Relaxed structures from a DFT study of Rh(hfac)(CO)2 adsorbed on Rh(211)

They can include metastable forms and reference structures, such as a clean host or a free molecule. Learned potentials proposed many of the starting structures, and made any amorphous part.

A slab (C7F6HO4Rh121), relaxed in rev-vdW-DF2 with the first 60 atoms held:
139
Lattice="13.4753 0 0 -2.6951 13.2031 0 0 0 25" pbc="T T F"
Rh 6.738 0 6
Rh -0.27 1.32 6
Rh 6.199 2.641 6
Rh -0.808 3.961 6
Rh 5.66 5.281 6
Rh -1.347 6.601 6
Rh 5.121 7.922 6
Rh -1.887 9.242 6
Rh 4.582 10.562 6
Rh -2.426 11.883 6
Rh 2.156 0.44 6.778
Rh 8.624 1.76 6.778
Rh 1.617 3.081 6.778
Rh 8.085 4.401 6.778
Rh 1.078 5.721 6.778
Rh 7.546 7.042 6.778
Rh 0.539 8.362 6.778
Rh 7.007 9.682 6.778
Rh 0 11.002 6.778
Rh 6.468 12.323 6.778
Rh 11.05 0.88 7.556
Rh 4.043 2.2 7.556
Rh 10.511 3.521 7.556
Rh 3.504 4.841 7.556
Rh 9.972 6.161 7.556
Rh 2.965 7.482 7.556
Rh 9.433 8.802 7.556
Rh 2.426 10.122 7.556
Rh 8.894 11.443 7.556
Rh 1.887 12.763 7.556
Rh 0 0 8.334
Rh 6.468 1.32 8.334
Rh -0.539 2.641 8.334
Rh 5.929 3.961 8.334
Rh -1.078 5.281 8.334
Rh 5.39 6.601 8.334
Rh -1.617 7.922 8.334
Rh 4.851 9.242 8.334
Rh -2.156 10.562 8.334
Rh 4.312 11.883 8.334
Rh 8.894 0.44 9.112
Rh 1.887 1.76 9.112
Rh 8.355 3.081 9.112
Rh 1.347 4.401 9.112
Rh 7.816 5.721 9.112
Rh 0.808 7.042 9.112
Rh 7.277 8.362 9.112
Rh 0.27 9.682 9.112
Rh 6.738 11.002 9.112
Rh -0.269 12.323 9.112
Rh 4.312 0.88 9.89
Rh 10.78 2.2 9.89
Rh 3.773 3.521 9.89
Rh 10.241 4.841 9.89
Rh 3.234 6.161 9.89
Rh 9.702 7.482 9.89
Rh 2.695 8.802 9.89
Rh 9.163 10.122 9.89
Rh 2.156 11.443 9.89
Rh 8.624 12.763 9.89
Rh 12.65 3.951 10.649
Rh 12.104 6.589 10.649
Rh 11.565 9.236 10.639
Rh 13.19 1.313 10.651
Rh 6.177 2.636 10.653
Rh 5.639 5.279 10.654
Rh 5.103 7.92 10.661
Rh 4.57 10.563 10.657
Rh 11.03 11.877 10.656
Rh 4.021 13.2 10.662
Rh 2.136 0.403 11.442
Rh 8.591 1.756 11.398
Rh 1.592 3.067 11.391
Rh 8.05 4.402 11.402
Rh 1.043 5.729 11.425
Rh 7.517 7.042 11.403
Rh 0.521 8.349 11.375
Rh 6.99 9.675 11.399
Rh -0.017 10.987 11.417
Rh 6.442 12.314 11.399
Rh 11.042 0.877 12.183
Rh 4.047 2.188 12.185
Rh 10.5 3.527 12.182
Rh 3.506 4.852 12.181
Rh 9.967 6.165 12.184
Rh 2.966 7.495 12.198
Rh 9.427 8.802 12.185
Rh 2.448 10.129 12.172
Rh 8.888 11.445 12.182
Rh 1.891 12.743 12.217
Rh 13.46 0.014 13.021
Rh 6.471 1.325 13.043
Rh 12.935 2.639 13.03
Rh 5.931 3.964 13.033
Rh 12.388 5.255 13.022
Rh 5.399 6.607 13.044
Rh 11.849 7.902 12.958
Rh 4.866 9.263 13.032
Rh 11.299 10.569 12.975
Rh 4.303 11.889 13.033
Rh 0.246 9.638 13.614
Rh 8.878 0.437 13.694
Rh 1.864 1.764 13.689
Rh 8.34 3.091 13.694
Rh 1.333 4.386 13.688
Rh 7.831 5.754 13.708
Rh 0.773 7.015 13.714
Rh 7.261 8.368 13.716
Rh 6.745 10.998 13.703
Rh -0.324 12.293 13.769
Rh 4.256 0.909 14.424
Rh 10.719 2.193 14.412
Rh 3.717 3.514 14.409
Rh 10.199 4.815 14.424
Rh 3.193 6.116 14.417
Rh 8.563 12.787 14.423
Rh 9.744 7.478 14.525
Rh 2.655 8.77 14.455
Rh 9.133 10.174 14.515
Rh 2.069 11.443 14.519
Rh -1.873 9.417 15.486
O 0.142 8.437 15.558
O -0.516 11.321 15.749
C 10.804 7.651 16.139
C 1.343 8.812 16.115
C 10.075 10.534 16.184
C 0.752 11.349 16.226
C 1.647 10.22 16.369
F 3.221 0.473 16.809
F 1.672 6.561 16.891
H 2.472 10.374 17.068
O 11.089 7.139 17.16
O 10.003 11.099 17.214
C 1.746 7.868 17.253
C 0.934 12.452 17.274
F 3.013 8.105 17.671
F 2.221 12.594 17.665
F 0.925 8.028 18.318
F 0.192 12.192 18.369

A slab (C7F6HO4Rh121), relaxed in rev-vdW-DF2 with the first 60 atoms held:
139
Lattice="13.4753 0 0 -2.6951 13.2031 0 0 0 25" pbc="T T F"
Rh 6.738 0 6
Rh -0.27 1.32 6
Rh 6.199 2.641 6
Rh -0.808 3.961 6
Rh 5.66 5.281 6
Rh -1.347 6.601 6
Rh 5.121 7.922 6
Rh -1.887 9.242 6
Rh 4.582 10.562 6
Rh -2.426 11.883 6
Rh 2.156 0.44 6.778
Rh 8.624 1.76 6.778
Rh 1.617 3.081 6.778
Rh 8.085 4.401 6.778
Rh 1.078 5.721 6.778
Rh 7.546 7.042 6.778
Rh 0.539 8.362 6.778
Rh 7.007 9.682 6.778
Rh 0 11.002 6.778
Rh 6.468 12.323 6.778
Rh 11.05 0.88 7.556
Rh 4.043 2.2 7.556
Rh 10.511 3.521 7.556
Rh 3.504 4.841 7.556
Rh 9.972 6.161 7.556
Rh 2.965 7.482 7.556
Rh 9.433 8.802 7.556
Rh 2.426 10.122 7.556
Rh 8.894 11.443 7.556
Rh 1.887 12.763 7.556
Rh 0 0 8.334
Rh 6.468 1.32 8.334
Rh -0.539 2.641 8.334
Rh 5.929 3.961 8.334
Rh -1.078 5.281 8.334
Rh 5.39 6.601 8.334
Rh -1.617 7.922 8.334
Rh 4.851 9.242 8.334
Rh -2.156 10.562 8.334
Rh 4.312 11.883 8.334
Rh 8.894 0.44 9.112
Rh 1.887 1.76 9.112
Rh 8.355 3.081 9.112
Rh 1.347 4.401 9.112
Rh 7.816 5.721 9.112
Rh 0.808 7.042 9.112
Rh 7.277 8.362 9.112
Rh 0.27 9.682 9.112
Rh 6.738 11.002 9.112
Rh -0.269 12.323 9.112
Rh 4.312 0.88 9.89
Rh 10.78 2.2 9.89
Rh 3.773 3.521 9.89
Rh 10.241 4.841 9.89
Rh 3.234 6.161 9.89
Rh 9.702 7.482 9.89
Rh 2.695 8.802 9.89
Rh 9.163 10.122 9.89
Rh 2.156 11.443 9.89
Rh 8.624 12.763 9.89
Rh 6.182 2.641 10.648
Rh 12.643 3.957 10.649
Rh 5.102 7.919 10.649
Rh 4.566 10.562 10.646
Rh 11.031 11.886 10.649
Rh 4.022 13.202 10.649
Rh 13.182 1.318 10.656
Rh 5.642 5.28 10.654
Rh 12.104 6.598 10.662
Rh 11.567 9.231 10.654
Rh 2.134 0.43 11.393
Rh 8.597 1.753 11.396
Rh 1.582 3.071 11.392
Rh 8.059 4.4 11.398
Rh 1.045 5.717 11.394
Rh 7.522 7.042 11.396
Rh 0.504 8.36 11.413
Rh 6.976 9.68 11.401
Rh -0.031 10.986 11.409
Rh 6.441 12.317 11.394
Rh 11.053 0.851 12.211
Rh 4.046 2.202 12.175
Rh 10.51 3.512 12.188
Rh 3.503 4.839 12.172
Rh 9.977 6.173 12.187
Rh 2.963 7.483 12.171
Rh 9.415 8.817 12.209
Rh 2.397 10.115 12.193
Rh 8.879 11.446 12.196
Rh 1.882 12.759 12.171
Rh 0.015 0.007 13.016
Rh 6.465 1.331 13.03
Rh -0.539 2.643 13.032
Rh 5.928 3.963 13.031
Rh -1.069 5.28 13.028
Rh 5.399 6.604 13.04
Rh -1.611 7.921 13.043
Rh 4.841 9.247 13.024
Rh 11.29 10.597 12.962
Rh 4.296 11.895 13.026
Rh 8.866 0.446 13.69
Rh 1.879 1.763 13.692
Rh 8.34 3.082 13.692
Rh 1.342 4.39 13.692
Rh 7.816 5.73 13.697
Rh 0.823 7.013 13.695
Rh 7.242 8.353 13.692
Rh 6.675 11.01 13.677
Rh -0.269 12.33 13.698
Rh 0.277 9.668 13.89
Rh 4.266 0.882 14.412
Rh 10.713 2.191 14.416
Rh 3.725 3.509 14.412
Rh 10.192 4.807 14.418
Rh 3.201 6.134 14.411
Rh 2.708 8.767 14.416
Rh 2.143 11.468 14.416
Rh 9.674 7.435 14.512
Rh 9.067 10.113 14.459
Rh 8.604 12.764 14.525
Rh 11.492 9.348 15.279
C -0.026 9.381 15.84
C 10.815 7.652 16.132
O 8.409 10.479 16.349
C 8.264 11.782 16.474
O -2.235 11.127 16.591
F 5.884 11.575 16.606
C 9.378 12.705 16.55
F 0.705 1.365 16.706
C 10.747 12.262 16.708
O 0.545 9.307 16.863
H 11.869 0.492 16.968
O 11.049 7.092 17.137
F -0.477 13.026 17.054
F 9.432 0.308 17.18
C 6.957 12.171 17.179
C 0.93 0.148 17.264
F 6.998 11.769 18.471
F 0.741 0.275 18.6

A slab (C7F6HO4Rh121), relaxed in rev-vdW-DF2 with the first 60 atoms held:
139
Lattice="13.4753 0 0 -2.6951 13.2031 0 0 0 25" pbc="T T F"
Rh 6.738 0 6
Rh -0.27 1.32 6
Rh 6.199 2.641 6
Rh -0.808 3.961 6
Rh 5.66 5.281 6
Rh -1.347 6.601 6
Rh 5.121 7.922 6
Rh -1.887 9.242 6
Rh 4.582 10.562 6
Rh -2.426 11.883 6
Rh 2.156 0.44 6.778
Rh 8.624 1.76 6.778
Rh 1.617 3.081 6.778
Rh 8.085 4.401 6.778
Rh 1.078 5.721 6.778
Rh 7.546 7.042 6.778
Rh 0.539 8.362 6.778
Rh 7.007 9.682 6.778
Rh 0 11.002 6.778
Rh 6.468 12.323 6.778
Rh 11.05 0.88 7.556
Rh 4.043 2.2 7.556
Rh 10.511 3.521 7.556
Rh 3.504 4.841 7.556
Rh 9.972 6.161 7.556
Rh 2.965 7.482 7.556
Rh 9.433 8.802 7.556
Rh 2.426 10.122 7.556
Rh 8.894 11.443 7.556
Rh 1.887 12.763 7.556
Rh 0 0 8.334
Rh 6.468 1.32 8.334
Rh -0.539 2.641 8.334
Rh 5.929 3.961 8.334
Rh -1.078 5.281 8.334
Rh 5.39 6.601 8.334
Rh -1.617 7.922 8.334
Rh 4.851 9.242 8.334
Rh -2.156 10.562 8.334
Rh 4.312 11.883 8.334
Rh 8.894 0.44 9.112
Rh 1.887 1.76 9.112
Rh 8.355 3.081 9.112
Rh 1.347 4.401 9.112
Rh 7.816 5.721 9.112
Rh 0.808 7.042 9.112
Rh 7.277 8.362 9.112
Rh 0.27 9.682 9.112
Rh 6.738 11.002 9.112
Rh -0.269 12.323 9.112
Rh 4.312 0.88 9.89
Rh 10.78 2.2 9.89
Rh 3.773 3.521 9.89
Rh 10.241 4.841 9.89
Rh 3.234 6.161 9.89
Rh 9.702 7.482 9.89
Rh 2.695 8.802 9.89
Rh 9.163 10.122 9.89
Rh 2.156 11.443 9.89
Rh 8.624 12.763 9.89
Rh 6.181 2.638 10.649
Rh 5.65 5.285 10.643
Rh 5.105 7.92 10.648
Rh 13.186 1.321 10.655
Rh 12.651 3.961 10.662
Rh 12.107 6.593 10.668
Rh 11.569 9.232 10.655
Rh 4.562 10.56 10.65
Rh 11.029 11.877 10.652
Rh 4.024 13.201 10.651
Rh 2.124 0.436 11.392
Rh 8.597 1.759 11.397
Rh 1.59 3.09 11.421
Rh 8.058 4.398 11.39
Rh 1.049 5.718 11.4
Rh 7.525 7.036 11.39
Rh 0.509 8.335 11.43
Rh 6.977 9.679 11.389
Rh -0.034 10.986 11.395
Rh 6.44 12.324 11.393
Rh 11.047 0.904 12.214
Rh 4.04 2.206 12.172
Rh 10.52 3.523 12.179
Rh 3.501 4.847 12.174
Rh 9.973 6.141 12.22
Rh 2.935 7.476 12.184
Rh 9.429 8.791 12.191
Rh 2.42 10.118 12.167
Rh 8.888 11.455 12.185
Rh 1.882 12.759 12.17
Rh 6.467 1.324 13.036
Rh -0.533 2.618 13.009
Rh 5.929 3.97 13.023
Rh -1.077 5.273 13.011
Rh 5.383 6.612 13.026
Rh 11.836 7.937 13.02
Rh 4.844 9.246 13.037
Rh 11.315 10.566 13.033
Rh 4.312 11.888 13.034
Rh -2.691 13.198 13.033
Rh 8.87 0.435 13.695
Rh 1.89 1.727 13.689
Rh 8.316 3.083 13.681
Rh 7.759 5.733 13.681
Rh 7.244 8.372 13.681
Rh 0.261 9.692 13.695
Rh 6.718 11.005 13.687
Rh -0.282 12.316 13.689
Rh 1.389 4.365 13.811
Rh 0.743 7.048 13.922
Rh 4.275 0.847 14.407
Rh 3.817 3.472 14.416
Rh 3.268 6.196 14.412
Rh 9.614 7.512 14.429
Rh 2.671 8.827 14.415
Rh 9.093 10.121 14.415
Rh 2.11 11.441 14.406
Rh 8.575 12.737 14.425
Rh 10.7 2.189 14.479
Rh 10.092 4.858 14.503
Rh -0.333 5.159 15.649
C 1.531 4.421 15.756
C 0.248 7.124 15.811
O 12.698 3.231 16.262
C 11.48 2.783 16.426
C 10.298 3.638 16.4
C 10.381 5.094 16.569
H 9.365 3.183 16.742
O 2.205 4.12 16.685
O 11.489 5.801 16.677
O 0.23 7.847 16.737
F 12.308 0.611 17.02
F 8.041 5.159 17.13
F 9.118 7.067 17.054
F 10.199 1.018 17.444
C 11.433 1.581 17.386
C 9.238 5.741 17.365
F 11.761 1.971 18.636
F 9.48 5.668 18.689

A slab (C7F6HO4Rh121), relaxed in rev-vdW-DF2 with the first 60 atoms held:
139
Lattice="13.4753 0 0 -2.6951 13.2031 0 0 0 25" pbc="T T F"
Rh 6.738 0 6
Rh -0.27 1.32 6
Rh 6.199 2.641 6
Rh -0.808 3.961 6
Rh 5.66 5.281 6
Rh -1.347 6.601 6
Rh 5.121 7.922 6
Rh -1.887 9.242 6
Rh 4.582 10.562 6
Rh -2.426 11.883 6
Rh 2.156 0.44 6.778
Rh 8.624 1.76 6.778
Rh 1.617 3.081 6.778
Rh 8.085 4.401 6.778
Rh 1.078 5.721 6.778
Rh 7.546 7.042 6.778
Rh 0.539 8.362 6.778
Rh 7.007 9.682 6.778
Rh 0 11.002 6.778
Rh 6.468 12.323 6.778
Rh 11.05 0.88 7.556
Rh 4.043 2.2 7.556
Rh 10.511 3.521 7.556
Rh 3.504 4.841 7.556
Rh 9.972 6.161 7.556
Rh 2.965 7.482 7.556
Rh 9.433 8.802 7.556
Rh 2.426 10.122 7.556
Rh 8.894 11.443 7.556
Rh 1.887 12.763 7.556
Rh 0 0 8.334
Rh 6.468 1.32 8.334
Rh -0.539 2.641 8.334
Rh 5.929 3.961 8.334
Rh -1.078 5.281 8.334
Rh 5.39 6.601 8.334
Rh -1.617 7.922 8.334
Rh 4.851 9.242 8.334
Rh -2.156 10.562 8.334
Rh 4.312 11.883 8.334
Rh 8.894 0.44 9.112
Rh 1.887 1.76 9.112
Rh 8.355 3.081 9.112
Rh 1.347 4.401 9.112
Rh 7.816 5.721 9.112
Rh 0.808 7.042 9.112
Rh 7.277 8.362 9.112
Rh 0.27 9.682 9.112
Rh 6.738 11.002 9.112
Rh -0.269 12.323 9.112
Rh 4.312 0.88 9.89
Rh 10.78 2.2 9.89
Rh 3.773 3.521 9.89
Rh 10.241 4.841 9.89
Rh 3.234 6.161 9.89
Rh 9.702 7.482 9.89
Rh 2.695 8.802 9.89
Rh 9.163 10.122 9.89
Rh 2.156 11.443 9.89
Rh 8.624 12.763 9.89
Rh 13.186 1.315 10.65
Rh 11.582 9.237 10.645
Rh 11.032 11.876 10.649
Rh 6.18 2.642 10.651
Rh 12.646 3.959 10.65
Rh 5.642 5.283 10.657
Rh 12.111 6.601 10.651
Rh 5.1 7.921 10.661
Rh 4.562 10.555 10.655
Rh 4.021 13.201 10.652
Rh 2.127 0.429 11.389
Rh 8.588 1.763 11.397
Rh 1.586 3.078 11.391
Rh 8.048 4.416 11.432
Rh 1.045 5.717 11.398
Rh 7.524 7.033 11.399
Rh 0.522 8.349 11.402
Rh 6.988 9.666 11.417
Rh -0.021 10.989 11.396
Rh 6.439 12.315 11.391
Rh 11.046 0.884 12.171
Rh 4.034 2.204 12.179
Rh 10.504 3.527 12.171
Rh 3.492 4.847 12.181
Rh 9.937 6.158 12.187
Rh 2.959 7.466 12.217
Rh 9.435 8.798 12.178
Rh 2.431 10.095 12.212
Rh 8.897 11.435 12.175
Rh 1.889 12.745 12.186
Rh 0.002 0 13.035
Rh 6.464 1.319 13.031
Rh 12.929 2.639 13.028
Rh 5.909 3.94 13.01
Rh 12.382 5.282 13.039
Rh 5.392 6.616 12.971
Rh -1.62 7.929 13.032
Rh 4.849 9.271 13.007
Rh -2.14 10.564 13.029
Rh 4.317 11.892 13.027
Rh 8.879 0.443 13.689
Rh 1.862 1.752 13.683
Rh 8.345 3.075 13.698
Rh 1.319 4.386 13.682
Rh 0.768 7.028 13.695
Rh 0.258 9.672 13.699
Rh 6.729 11.034 13.691
Rh -0.284 12.322 13.687
Rh 7.31 8.413 13.803
Rh 7.713 5.69 13.95
Rh 4.246 0.865 14.409
Rh 10.731 2.186 14.409
Rh 3.706 3.466 14.409
Rh 10.199 4.811 14.418
Rh 9.733 7.449 14.414
Rh 9.183 10.187 14.419
Rh 2.094 11.448 14.42
Rh 8.576 12.778 14.408
Rh 3.195 6.11 14.483
Rh 2.657 8.815 14.527
Rh 5.92 7.126 15.632
C 7.006 5.387 15.75
C 7.508 8.307 15.755
O 4.21 6.029 16.355
O 4.972 8.82 16.361
C 2.981 6.549 16.521
C 3.692 8.995 16.52
O 7.047 4.627 16.647
C 2.679 7.978 16.55
O 8.091 8.796 16.67
F 4.121 11.337 16.778
H 1.713 8.243 16.989
F 2.256 4.343 17.122
F 0.751 5.935 17.091
F 2.084 10.665 17.208
C 2.051 5.657 17.349
C 3.402 10.307 17.267
F 3.716 10.168 18.573
F 2.258 5.876 18.673
